Relaxed structures from a DFT study of B at the (11-23)[1-100] symmetric tilt grain boundary in hcp Ru

They can include metastable forms and reference structures, such as a clean host or a free molecule. Learned potentials proposed many of the starting structures, and made any amorphous part.

A periodic cell (1 B and 156 Ru atoms), relaxed in r2SCAN with the first 21 atoms held:
157
Lattice="7.0255 -5.8839 0 7.0255 5.8839 0 0 0 26.038" pbc="T T T"
Ru 4.684 -3.165 0
Ru 9.367 -3.165 0
Ru 7.025 2.719 0
Ru 1.209 0.243 0.578
Ru 5.892 0.243 0.578
Ru 10.576 0.243 0.578
Ru 6.915 -2.147 1.208
Ru 4.573 3.737 1.208
Ru 9.257 3.737 1.208
Ru 6.079 -4.632 1.687
Ru 3.737 1.252 1.687
Ru 8.42 1.252 1.687
Ru 7.972 -4.632 24.351
Ru 5.631 1.252 24.351
Ru 10.314 1.252 24.351
Ru 7.135 -2.147 24.83
Ru 4.794 3.737 24.83
Ru 9.478 3.737 24.83
Ru 3.475 0.243 25.46
Ru 8.159 0.243 25.46
Ru 12.842 0.243 25.46
Ru 4.516 -1.292 2.03
Ru 9.199 -1.291 2.029
Ru 6.857 4.592 2.03
Ru 8.4 -3.759 2.554
Ru 6.058 2.126 2.554
Ru 10.742 2.126 2.554
Ru 2.165 -0.334 3.076
Ru 6.849 -0.333 3.075
Ru 11.533 -0.333 3.075
Ru 6.06 -2.787 3.59
Ru 3.718 3.097 3.59
Ru 8.4 3.097 3.59
Ru 6.857 -5.277 4.073
Ru 4.516 0.606 4.073
Ru 9.199 0.608 4.071
Ru 3.722 -1.876 4.534
Ru 8.407 -1.876 4.533
Ru 6.064 4.009 4.534
Ru 2.159 1.541 5.023
Ru 6.842 1.543 5.025
Ru 11.527 1.542 5.024
Ru 1.385 -0.931 5.521
Ru 6.067 -0.928 5.521
Ru 10.751 -0.929 5.52
Ru 6.85 -3.405 6.011
Ru 4.509 2.477 6.009
Ru 9.192 2.475 6.009
Ru 3.716 -0.004 6.499
Ru 8.4 -0.003 6.495
Ru 13.085 -0.001 6.501
Ru 4.508 -2.482 6.988
Ru 9.189 -2.484 6.986
Ru 6.85 3.401 6.989
Ru 1.378 0.921 7.468
Ru 6.064 0.926 7.477
Ru 10.752 0.927 7.474
Ru 2.154 -1.55 7.974
Ru 6.838 -1.54 7.973
Ru 11.522 -1.545 7.973
Ru 6.064 -4.012 8.466
Ru 3.717 1.865 8.459
Ru 8.403 1.867 8.468
Ru 4.512 -0.615 8.929
Ru 9.197 -0.612 8.912
Ru 6.854 5.27 8.936
Ru 3.71 -3.1 9.412
Ru 8.398 -3.103 9.406
Ru 6.052 2.791 9.414
Ru 2.151 0.306 9.901
Ru 6.828 0.347 9.917
Ru 11.533 0.332 9.915
Ru 10.744 -2.131 10.423
Ru 6.051 -2.121 10.459
Ru 8.39 3.745 10.455
Ru 6.852 -4.597 10.974
Ru 4.518 1.282 10.96
Ru 9.198 1.287 10.974
Ru 3.71 -1.248 11.326
Ru 8.391 -1.25 11.267
Ru 6.05 4.641 11.336
Ru 9.253 -3.789 11.772
Ru 4.569 -3.716 11.8
Ru 6.902 2.14 11.811
Ru 1.212 -0.269 12.416
Ru 5.89 -0.261 12.41
Ru 10.637 -0.264 12.367
Ru 7.037 -2.757 13.034
B 9.362 -1.987 13.02
Ru 4.663 3.127 13.001
Ru 9.363 3.136 13.019
Ru 3.468 -0.273 13.624
Ru 12.837 -0.264 13.631
Ru 8.09 -0.266 13.674
Ru 4.802 -3.746 14.228
Ru 7.136 2.168 14.24
Ru 9.479 -3.793 14.269
Ru 5.654 -1.242 14.704
Ru 7.992 4.635 14.714
Ru 10.339 -1.249 14.771
Ru 7.185 -4.602 15.077
Ru 4.851 1.285 15.065
Ru 9.529 1.286 15.065
Ru 3.313 -2.138 15.586
Ru 7.986 -2.13 15.616
Ru 5.653 3.764 15.581
Ru 2.527 0.307 16.139
Ru 7.196 0.334 16.124
Ru 11.901 0.348 16.123
Ru 5.652 -3.092 16.623
Ru 10.331 -3.102 16.633
Ru 7.994 2.785 16.627
Ru 4.851 -0.612 17.103
Ru 9.533 -0.61 17.127
Ru 7.192 5.271 17.11
Ru 7.987 -4.018 17.579
Ru 5.641 1.873 17.573
Ru 10.327 1.869 17.571
Ru 2.526 -1.55 18.067
Ru 7.208 -1.545 18.066
Ru 11.891 -1.541 18.066
Ru 3.301 0.922 18.57
Ru 7.979 0.928 18.565
Ru 12.666 0.927 18.561
Ru 4.857 -2.483 19.049
Ru 9.543 -2.484 19.053
Ru 7.198 3.401 19.05
Ru 0.965 -0.003 19.54
Ru 5.647 0 19.537
Ru 10.332 -0.002 19.543
Ru 7.198 -3.407 20.029
Ru 4.856 2.478 20.028
Ru 9.54 2.475 20.03
Ru 3.297 -0.931 20.519
Ru 7.982 -0.929 20.519
Ru 12.666 -0.928 20.517
Ru 2.523 1.542 21.015
Ru 7.207 1.542 21.015
Ru 11.892 1.544 21.013
Ru 5.644 -1.873 21.505
Ru 10.328 -1.874 21.506
Ru 7.986 4.01 21.506
Ru 7.193 -5.277 21.965
Ru 4.851 0.607 21.965
Ru 9.535 0.608 21.967
Ru 7.991 -2.786 22.448
Ru 5.649 3.098 22.449
Ru 10.334 3.098 22.449
Ru 2.52 -0.333 22.962
Ru 7.203 -0.332 22.963
Ru 11.887 -0.332 22.963
Ru 5.651 -3.758 23.484
Ru 3.31 2.126 23.484
Ru 7.993 2.126 23.484
Ru 4.852 -1.293 24.011
Ru 9.536 -1.292 24.012
Ru 7.193 4.591 24.012

A periodic cell (1 B and 156 Ru atoms), relaxed in r2SCAN with the first 21 atoms held:
157
Lattice="7.0255 -5.8839 0 7.0255 5.8839 0 0 0 26.038" pbc="T T T"
Ru 4.684 -3.165 0
Ru 9.367 -3.165 0
Ru 7.025 2.719 0
Ru 1.209 0.243 0.578
Ru 5.892 0.243 0.578
Ru 10.576 0.243 0.578
Ru 6.915 -2.147 1.208
Ru 4.573 3.737 1.208
Ru 9.257 3.737 1.208
Ru 6.079 -4.632 1.687
Ru 3.737 1.252 1.687
Ru 8.42 1.252 1.687
Ru 7.972 -4.632 24.351
Ru 5.631 1.252 24.351
Ru 10.314 1.252 24.351
Ru 7.135 -2.147 24.83
Ru 4.794 3.737 24.83
Ru 9.478 3.737 24.83
Ru 3.475 0.243 25.46
Ru 8.159 0.243 25.46
Ru 12.842 0.243 25.46
Ru 4.516 -1.288 2.028
Ru 9.199 -1.285 2.027
Ru 6.857 4.598 2.026
Ru 8.402 -3.749 2.554
Ru 6.06 2.134 2.554
Ru 10.743 2.134 2.555
Ru 2.165 -0.323 3.075
Ru 6.848 -0.323 3.077
Ru 11.532 -0.322 3.074
Ru 6.06 -2.775 3.59
Ru 3.719 3.11 3.588
Ru 8.403 3.108 3.591
Ru 6.861 -5.261 4.073
Ru 4.518 0.621 4.074
Ru 9.201 0.621 4.076
Ru 3.726 -1.857 4.531
Ru 8.409 -1.858 4.53
Ru 6.069 4.028 4.529
Ru 2.162 1.562 5.021
Ru 6.844 1.56 5.025
Ru 11.528 1.56 5.028
Ru 1.391 -0.907 5.521
Ru 6.071 -0.909 5.526
Ru 10.756 -0.908 5.521
Ru 6.854 -3.381 6.011
Ru 4.514 2.501 6.003
Ru 9.199 2.498 6.011
Ru 3.723 0.02 6.499
Ru 8.404 0.023 6.503
Ru 13.088 0.024 6.498
Ru 4.511 -2.462 6.991
Ru 9.189 -2.447 6.981
Ru 6.857 3.432 6.98
Ru 1.388 0.958 7.475
Ru 6.072 0.955 7.483
Ru 10.757 0.952 7.481
Ru 2.162 -1.509 7.976
Ru 6.841 -1.51 7.98
Ru 11.531 -1.512 7.97
Ru 3.715 1.91 8.435
Ru 6.065 -3.982 8.473
Ru 8.408 1.902 8.457
Ru 4.513 -0.574 8.93
Ru 9.198 -0.576 8.929
Ru 6.863 5.315 8.919
Ru 3.721 -3.053 9.425
Ru 8.4 -3.064 9.405
Ru 6.085 2.84 9.388
Ru 2.161 0.362 9.923
Ru 6.855 0.368 9.949
Ru 11.527 0.368 9.941
Ru 10.729 -2.079 10.429
Ru 6.052 -2.095 10.462
Ru 8.399 3.792 10.459
Ru 4.556 1.348 10.856
Ru 9.196 1.327 10.943
Ru 6.863 -4.559 10.966
Ru 3.714 -1.215 11.324
Ru 8.415 -1.221 11.334
Ru 6.08 4.668 11.324
Ru 4.585 -3.701 11.811
Ru 9.245 -3.688 11.785
Ru 6.922 2.195 11.814
Ru 1.214 -0.246 12.404
Ru 5.849 -0.208 12.472
Ru 10.556 -0.171 12.49
B 4.099 1.234 12.897
Ru 7.012 -2.756 13.016
Ru 9.374 3.059 13.039
Ru 4.664 3.249 12.991
Ru 8.127 -0.318 13.627
Ru 12.87 -0.236 13.602
Ru 3.355 -0.499 13.771
Ru 4.792 -3.789 14.246
Ru 9.462 -3.826 14.228
Ru 7.155 2.102 14.228
Ru 5.636 -1.308 14.734
Ru 10.299 -1.284 14.725
Ru 7.996 4.597 14.701
Ru 4.847 1.222 15.047
Ru 7.196 -4.625 15.096
Ru 9.519 1.219 15.066
Ru 7.995 -2.169 15.585
Ru 5.641 3.711 15.587
Ru 3.303 -2.221 15.659
Ru 2.507 0.275 16.148
Ru 7.193 0.289 16.118
Ru 11.88 0.28 16.114
Ru 5.644 -3.141 16.637
Ru 3.303 2.738 16.61
Ru 7.982 2.746 16.626
Ru 9.525 -0.65 17.117
Ru 4.849 -0.643 17.114
Ru 7.187 5.239 17.099
Ru 7.98 -4.045 17.583
Ru 5.637 1.843 17.568
Ru 10.321 1.822 17.588
Ru 2.513 -1.584 18.087
Ru 7.202 -1.572 18.068
Ru 11.881 -1.583 18.064
Ru 3.293 0.893 18.568
Ru 7.975 0.895 18.559
Ru 12.66 0.889 18.562
Ru 9.536 -2.512 19.048
Ru 7.19 3.373 19.048
Ru 4.849 -2.516 19.056
Ru 0.956 -0.028 19.54
Ru 5.642 -0.029 19.54
Ru 10.326 -0.032 19.544
Ru 7.192 -3.431 20.029
Ru 4.852 2.452 20.027
Ru 9.533 2.45 20.035
Ru 7.978 -0.951 20.519
Ru 12.661 -0.95 20.517
Ru 3.295 -0.949 20.522
Ru 2.518 1.521 21.014
Ru 7.202 1.523 21.012
Ru 11.886 1.521 21.013
Ru 5.642 -1.891 21.507
Ru 10.324 -1.894 21.504
Ru 7.982 3.991 21.505
Ru 7.189 -5.294 21.967
Ru 4.848 0.591 21.967
Ru 9.531 0.589 21.969
Ru 7.989 -2.798 22.448
Ru 5.647 3.085 22.448
Ru 10.331 3.084 22.451
Ru 2.516 -0.343 22.962
Ru 7.2 -0.343 22.963
Ru 11.884 -0.344 22.962
Ru 5.651 -3.766 23.484
Ru 3.31 2.118 23.485
Ru 7.993 2.118 23.484
Ru 4.85 -1.298 24.012
Ru 9.534 -1.299 24.011
Ru 7.192 4.586 24.011

A periodic cell (1 B and 155 Ru atoms), relaxed in r2SCAN with the first 21 atoms held:
156
Lattice="7.0255 -5.8839 0 7.0255 5.8839 0 0 0 26.038" pbc="T T T"
Ru 4.684 -3.165 0
Ru 9.367 -3.165 0
Ru 7.025 2.719 0
Ru 1.209 0.243 0.578
Ru 5.892 0.243 0.578
Ru 10.576 0.243 0.578
Ru 6.915 -2.147 1.208
Ru 4.573 3.737 1.208
Ru 9.257 3.737 1.208
Ru 6.079 -4.632 1.687
Ru 3.737 1.252 1.687
Ru 8.42 1.252 1.687
Ru 7.972 -4.632 24.351
Ru 5.631 1.252 24.351
Ru 10.314 1.252 24.351
Ru 7.135 -2.147 24.83
Ru 4.794 3.737 24.83
Ru 9.478 3.737 24.83
Ru 3.475 0.243 25.46
Ru 8.159 0.243 25.46
Ru 12.842 0.243 25.46
Ru 4.522 -1.301 2.043
Ru 9.208 -1.301 2.043
Ru 6.864 4.584 2.041
Ru 8.403 -3.768 2.563
Ru 6.061 2.116 2.565
Ru 10.745 2.116 2.561
Ru 2.176 -0.347 3.086
Ru 6.861 -0.346 3.086
Ru 11.544 -0.348 3.088
Ru 6.071 -2.807 3.603
Ru 3.73 3.079 3.602
Ru 8.413 3.079 3.602
Ru 6.87 -5.296 4.082
Ru 4.531 0.584 4.084
Ru 9.214 0.587 4.083
Ru 3.737 -1.9 4.551
Ru 8.422 -1.9 4.55
Ru 6.08 3.981 4.554
Ru 2.179 1.511 5.042
Ru 6.864 1.512 5.045
Ru 11.546 1.515 5.041
Ru 1.4 -0.954 5.538
Ru 6.087 -0.955 5.536
Ru 10.773 -0.954 5.538
Ru 6.871 -3.438 6.025
Ru 4.533 2.438 6.035
Ru 9.214 2.447 6.031
Ru 3.742 -0.037 6.523
Ru 8.429 -0.039 6.524
Ru 13.109 -0.045 6.527
Ru 4.533 -2.516 7.011
Ru 9.222 -2.521 7.007
Ru 6.877 3.362 7.019
Ru 1.413 0.881 7.497
Ru 6.093 0.879 7.51
Ru 10.774 0.878 7.496
Ru 2.183 -1.596 8.003
Ru 6.877 -1.591 7.986
Ru 11.556 -1.601 7.998
Ru 6.091 -4.045 8.491
Ru 3.76 1.823 8.487
Ru 8.431 1.821 8.499
Ru 4.554 -0.661 8.97
Ru 9.228 -0.666 8.959
Ru 6.897 5.226 8.96
Ru 8.439 -3.166 9.434
Ru 10.763 2.732 9.433
Ru 6.088 2.707 9.469
Ru 2.213 0.267 9.938
Ru 6.878 0.261 9.947
Ru 11.557 0.265 9.918
Ru 6.098 -2.195 10.454
Ru 10.775 -2.219 10.474
Ru 8.465 3.712 10.504
Ru 6.877 -4.641 10.983
Ru 9.217 1.215 11.029
Ru 4.627 1.167 11.158
Ru 6.061 4.608 11.338
Ru 3.806 -1.307 11.371
Ru 8.456 -1.347 11.361
Ru 4.599 -3.792 11.799
Ru 9.288 -3.832 11.818
Ru 6.963 2.048 11.814
Ru 1.201 -0.3 12.409
Ru 10.645 -0.332 12.372
Ru 4.7 3.126 13.029
Ru 9.382 3.152 13.039
Ru 7.058 -2.748 13.065
B 5.619 0.743 13.162
Ru 7.826 -0.152 13.439
Ru 3.464 -0.171 13.552
Ru 12.858 -0.186 13.584
Ru 4.756 -3.667 14.203
Ru 9.427 -3.664 14.226
Ru 7.094 2.263 14.256
Ru 5.605 -1.155 14.556
Ru 10.25 -1.19 14.65
Ru 7.96 4.702 14.703
Ru 9.45 1.312 14.986
Ru 7.166 -4.529 15.075
Ru 4.794 1.368 15.117
Ru 7.942 -2.062 15.546
Ru 3.267 -2.1 15.554
Ru 5.593 3.837 15.573
Ru 2.498 0.39 16.077
Ru 7.164 0.388 16.074
Ru 11.84 0.392 16.068
Ru 5.618 -3.031 16.583
Ru 10.278 -3.012 16.621
Ru 7.967 2.841 16.617
Ru 4.832 -0.565 17.045
Ru 9.494 -0.555 17.075
Ru 7.155 5.325 17.093
Ru 10.291 1.921 17.533
Ru 7.955 -3.959 17.553
Ru 5.617 1.929 17.57
Ru 2.5 -1.5 18.036
Ru 7.174 -1.499 18.038
Ru 11.858 -1.49 18.045
Ru 3.276 0.963 18.526
Ru 7.951 0.968 18.531
Ru 12.632 0.975 18.527
Ru 4.831 -2.442 19.018
Ru 9.513 -2.436 19.036
Ru 7.178 3.449 19.037
Ru 0.942 0.038 19.516
Ru 5.619 0.038 19.511
Ru 10.304 0.042 19.515
Ru 7.176 -3.372 20.007
Ru 4.834 2.513 20.015
Ru 9.52 2.512 20.006
Ru 3.278 -0.897 20.494
Ru 7.959 -0.896 20.5
Ru 12.646 -0.895 20.502
Ru 2.509 1.571 20.995
Ru 7.189 1.569 20.998
Ru 11.875 1.571 20.994
Ru 5.628 -1.847 21.488
Ru 10.312 -1.846 21.493
Ru 7.972 4.033 21.49
Ru 4.839 0.63 21.949
Ru 7.181 -5.251 21.953
Ru 9.522 0.631 21.95
Ru 7.98 -2.769 22.435
Ru 5.638 3.118 22.437
Ru 10.322 3.117 22.436
Ru 2.511 -0.318 22.952
Ru 7.194 -0.318 22.954
Ru 11.879 -0.316 22.954
Ru 5.645 -3.744 23.474
Ru 3.303 2.139 23.475
Ru 7.987 2.139 23.475
Ru 4.846 -1.286 24.001
Ru 9.53 -1.285 24.003
Ru 7.19 4.601 24.002

A periodic cell (1 B and 155 Ru atoms), relaxed in r2SCAN with the first 21 atoms held:
156
Lattice="7.0255 -5.8839 0 7.0255 5.8839 0 0 0 26.038" pbc="T T T"
Ru 4.684 -3.165 0
Ru 9.367 -3.165 0
Ru 7.025 2.719 0
Ru 1.209 0.243 0.578
Ru 5.892 0.243 0.578
Ru 10.576 0.243 0.578
Ru 6.915 -2.147 1.208
Ru 4.573 3.737 1.208
Ru 9.257 3.737 1.208
Ru 6.079 -4.632 1.687
Ru 3.737 1.252 1.687
Ru 8.42 1.252 1.687
Ru 7.972 -4.632 24.351
Ru 5.631 1.252 24.351
Ru 10.314 1.252 24.351
Ru 7.135 -2.147 24.83
Ru 4.794 3.737 24.83
Ru 9.478 3.737 24.83
Ru 3.475 0.243 25.46
Ru 8.159 0.243 25.46
Ru 12.842 0.243 25.46
Ru 4.514 -1.291 2.041
Ru 9.197 -1.289 2.042
Ru 6.856 4.595 2.039
Ru 8.395 -3.755 2.566
Ru 6.053 2.128 2.568
Ru 10.736 2.127 2.567
Ru 2.157 -0.331 3.09
Ru 6.843 -0.328 3.087
Ru 11.525 -0.329 3.091
Ru 6.049 -2.781 3.602
Ru 3.708 3.102 3.605
Ru 8.391 3.104 3.604
Ru 6.843 -5.272 4.091
Ru 4.503 0.615 4.09
Ru 9.189 0.614 4.089
Ru 3.709 -1.865 4.551
Ru 8.392 -1.87 4.553
Ru 6.05 4.011 4.555
Ru 2.144 1.549 5.047
Ru 11.511 1.547 5.047
Ru 6.829 1.551 5.046
Ru 1.366 -0.918 5.541
Ru 6.05 -0.919 5.54
Ru 10.734 -0.929 5.556
Ru 6.83 -3.396 6.033
Ru 4.489 2.49 6.043
Ru 9.168 2.484 6.038
Ru 3.695 0.016 6.525
Ru 8.379 0 6.527
Ru 13.061 0.005 6.524
Ru 4.485 -2.463 7.015
Ru 9.171 -2.473 7.02
Ru 6.821 3.407 7.021
Ru 1.356 0.939 7.507
Ru 6.039 0.931 7.512
Ru 10.721 0.937 7.505
Ru 2.129 -1.521 8.002
Ru 6.813 -1.534 7.995
Ru 11.482 -1.538 8.025
Ru 6.033 -4.006 8.488
Ru 3.697 1.871 8.532
Ru 8.368 1.886 8.499
Ru 4.484 -0.594 8.966
Ru 9.151 -0.6 8.961
Ru 6.823 5.286 8.954
Ru 3.684 -3.085 9.429
Ru 8.374 -3.081 9.492
Ru 6.003 2.786 9.452
Ru 2.132 0.345 9.959
Ru 6.787 0.337 9.97
Ru 11.509 0.337 9.953
Ru 6.012 -2.116 10.493
Ru 10.65 -2.105 10.523
Ru 8.372 3.769 10.455
Ru 6.767 -4.598 10.962
Ru 9.176 1.306 10.993
Ru 4.29 1.348 11.167
Ru 3.687 -1.234 11.342
Ru 8.366 -1.219 11.337
Ru 6.043 4.641 11.35
B 8.911 -3.85 11.594
Ru 4.505 -3.718 11.829
Ru 6.907 2.174 11.815
Ru 5.86 -0.205 12.42
Ru 10.578 -0.25 12.408
Ru 1.252 -0.133 12.43
Ru 7.159 -2.818 12.98
Ru 9.287 3.169 12.966
Ru 4.822 3.184 13.135
Ru 3.503 -0.325 13.648
Ru 8.132 -0.274 13.644
Ru 12.876 -0.245 13.602
Ru 2.532 2.077 13.704
Ru 4.855 -3.736 14.206
Ru 7.168 2.135 14.244
Ru 5.727 -1.287 14.666
Ru 10.363 -1.25 14.679
Ru 8.003 4.644 14.698
Ru 7.256 -4.609 15.042
Ru 4.913 1.245 15.042
Ru 9.581 1.269 15.028
Ru 8.097 -2.196 15.488
Ru 3.341 -2.149 15.56
Ru 5.683 3.742 15.595
Ru 2.547 0.327 16.058
Ru 7.237 0.303 16.095
Ru 11.929 0.329 16.087
Ru 5.69 -3.107 16.609
Ru 3.33 2.781 16.554
Ru 8.033 2.778 16.599
Ru 4.892 -0.629 17.066
Ru 9.568 -0.628 17.064
Ru 7.225 5.27 17.088
Ru 8.023 -4.024 17.534
Ru 5.67 1.851 17.541
Ru 10.361 1.862 17.546
Ru 7.242 -1.555 18.032
Ru 11.908 -1.563 18.039
Ru 2.553 -1.536 18.023
Ru 3.328 0.918 18.519
Ru 8.01 0.914 18.53
Ru 12.691 0.911 18.534
Ru 4.883 -2.486 19.025
Ru 9.569 -2.49 19.01
Ru 7.223 3.395 19.023
Ru 0.986 -0.004 19.518
Ru 5.672 -0.012 19.514
Ru 10.35 -0.003 19.516
Ru 7.22 -3.413 20.003
Ru 4.877 2.466 20.002
Ru 9.56 2.47 20.003
Ru 3.316 -0.932 20.492
Ru 8.002 -0.939 20.49
Ru 12.684 -0.935 20.497
Ru 2.541 1.537 20.988
Ru 7.223 1.538 20.992
Ru 11.904 1.537 20.994
Ru 5.659 -1.882 21.484
Ru 10.342 -1.88 21.482
Ru 7.999 4.004 21.484
Ru 9.547 0.603 21.95
Ru 7.206 -5.279 21.951
Ru 4.865 0.604 21.951
Ru 8.002 -2.79 22.434
Ru 5.659 3.096 22.435
Ru 10.344 3.1 22.437
Ru 2.525 -0.337 22.946
Ru 7.21 -0.336 22.949
Ru 11.892 -0.336 22.95
Ru 5.657 -3.759 23.471
Ru 3.316 2.123 23.471
Ru 7.998 2.124 23.473
Ru 4.854 -1.293 24.001
Ru 9.538 -1.294 23.997
Ru 7.196 4.591 24

A periodic cell (1 B and 156 Ru atoms), relaxed in r2SCAN with the first 21 atoms held:
157
Lattice="7.0255 -5.8839 0 7.0255 5.8839 0 0 0 26.038" pbc="T T T"
Ru 4.684 -3.165 0
Ru 9.367 -3.165 0
Ru 7.025 2.719 0
Ru 1.209 0.243 0.578
Ru 5.892 0.243 0.578
Ru 10.576 0.243 0.578
Ru 6.915 -2.147 1.208
Ru 4.573 3.737 1.208
Ru 9.257 3.737 1.208
Ru 6.079 -4.632 1.687
Ru 3.737 1.252 1.687
Ru 8.42 1.252 1.687
Ru 7.972 -4.632 24.351
Ru 5.631 1.252 24.351
Ru 10.314 1.252 24.351
Ru 7.135 -2.147 24.83
Ru 4.794 3.737 24.83
Ru 9.478 3.737 24.83
Ru 3.475 0.243 25.46
Ru 8.159 0.243 25.46
Ru 12.842 0.243 25.46
Ru 4.515 -1.291 2.026
Ru 9.199 -1.291 2.027
Ru 6.857 4.593 2.028
Ru 8.4 -3.757 2.553
Ru 6.059 2.127 2.552
Ru 10.742 2.127 2.551
Ru 2.166 -0.332 3.074
Ru 6.85 -0.331 3.072
Ru 11.533 -0.332 3.073
Ru 6.061 -2.786 3.587
Ru 3.718 3.098 3.587
Ru 8.402 3.099 3.588
Ru 6.86 -5.277 4.07
Ru 4.518 0.608 4.07
Ru 9.202 0.608 4.069
Ru 3.725 -1.873 4.529
Ru 8.409 -1.873 4.529
Ru 6.066 4.007 4.531
Ru 2.161 1.543 5.023
Ru 6.845 1.543 5.021
Ru 11.53 1.543 5.02
Ru 1.386 -0.928 5.518
Ru 6.07 -0.926 5.514
Ru 10.755 -0.926 5.516
Ru 6.855 -3.405 6.002
Ru 4.51 2.478 6.006
Ru 9.196 2.48 6.006
Ru 3.72 -0.001 6.494
Ru 8.405 0.004 6.491
Ru 13.088 -0.003 6.493
Ru 4.51 -2.479 6.98
Ru 9.196 -2.48 6.983
Ru 6.852 3.403 6.984
Ru 1.385 0.927 7.476
Ru 6.067 0.925 7.472
Ru 10.754 0.926 7.467
Ru 2.156 -1.538 7.97
Ru 6.845 -1.542 7.96
Ru 11.529 -1.547 7.967
Ru 6.063 -4.014 8.447
Ru 3.723 1.871 8.464
Ru 8.407 1.875 8.462
Ru 4.51 -0.604 8.918
Ru 9.203 -0.607 8.917
Ru 6.857 5.268 8.92
Ru 3.713 -3.098 9.391
Ru 8.403 -3.091 9.397
Ru 6.061 2.784 9.407
Ru 2.161 0.328 9.928
Ru 6.851 0.333 9.909
Ru 11.532 0.323 9.911
Ru 6.046 -2.132 10.413
Ru 10.743 -2.135 10.442
Ru 8.396 3.754 10.454
Ru 6.858 -4.594 10.93
Ru 4.519 1.281 10.969
Ru 9.201 1.29 10.968
Ru 3.724 -1.247 11.309
Ru 8.43 -1.227 11.305
Ru 6.069 4.627 11.32
Ru 4.565 -3.742 11.739
Ru 9.243 -3.728 11.799
Ru 6.913 2.143 11.8
Ru 5.925 -0.254 12.377
Ru 10.597 -0.269 12.405
Ru 1.189 -0.235 12.445
Ru 7.006 -2.749 12.808
Ru 4.69 3.135 13.027
Ru 9.386 3.152 13.025
Ru 12.834 -0.341 13.624
Ru 3.493 -0.22 13.556
Ru 8.183 -0.22 13.589
Ru 4.66 -3.869 14.133
Ru 9.528 -3.744 14.226
Ru 7.122 2.13 14.227
B 6.402 -2.992 14.701
Ru 10.319 -1.24 14.705
Ru 5.588 -1.139 14.704
Ru 7.991 4.563 14.7
Ru 7.281 -4.764 15.089
Ru 4.814 1.339 15.091
Ru 9.486 1.311 15.116
Ru 3.307 -2.129 15.588
Ru 8.057 -2.097 15.604
Ru 5.651 3.746 15.595
Ru 2.521 0.327 16.109
Ru 7.202 0.338 16.121
Ru 11.871 0.298 16.128
Ru 10.322 -3.082 16.63
Ru 7.974 2.784 16.649
Ru 5.608 -3.111 16.654
Ru 4.839 -0.611 17.132
Ru 9.536 -0.588 17.127
Ru 7.193 5.27 17.102
Ru 7.989 -4.018 17.59
Ru 5.641 1.868 17.587
Ru 10.33 1.874 17.577
Ru 2.517 -1.539 18.069
Ru 7.202 -1.545 18.075
Ru 11.892 -1.544 18.073
Ru 3.29 0.928 18.563
Ru 7.973 0.921 18.573
Ru 12.661 0.928 18.559
Ru 4.849 -2.473 19.067
Ru 9.536 -2.48 19.057
Ru 7.193 3.394 19.066
Ru 0.957 -0.002 19.54
Ru 5.646 -0.005 19.547
Ru 10.33 0.001 19.547
Ru 7.194 -3.407 20.034
Ru 4.85 2.474 20.035
Ru 9.533 2.479 20.032
Ru 3.292 -0.928 20.52
Ru 7.979 -0.927 20.523
Ru 12.662 -0.93 20.524
Ru 2.519 1.545 21.015
Ru 7.203 1.543 21.021
Ru 11.889 1.543 21.016
Ru 5.641 -1.874 21.509
Ru 10.324 -1.871 21.51
Ru 7.984 4.012 21.516
Ru 7.19 -5.278 21.966
Ru 4.847 0.608 21.97
Ru 9.531 0.608 21.97
Ru 10.332 3.098 22.45
Ru 7.99 -2.787 22.451
Ru 5.648 3.1 22.452
Ru 2.519 -0.332 22.965
Ru 7.202 -0.332 22.964
Ru 11.885 -0.333 22.965
Ru 5.651 -3.759 23.486
Ru 3.308 2.126 23.485
Ru 7.992 2.128 23.488
Ru 4.852 -1.292 24.014
Ru 9.536 -1.292 24.015
Ru 7.193 4.59 24.014
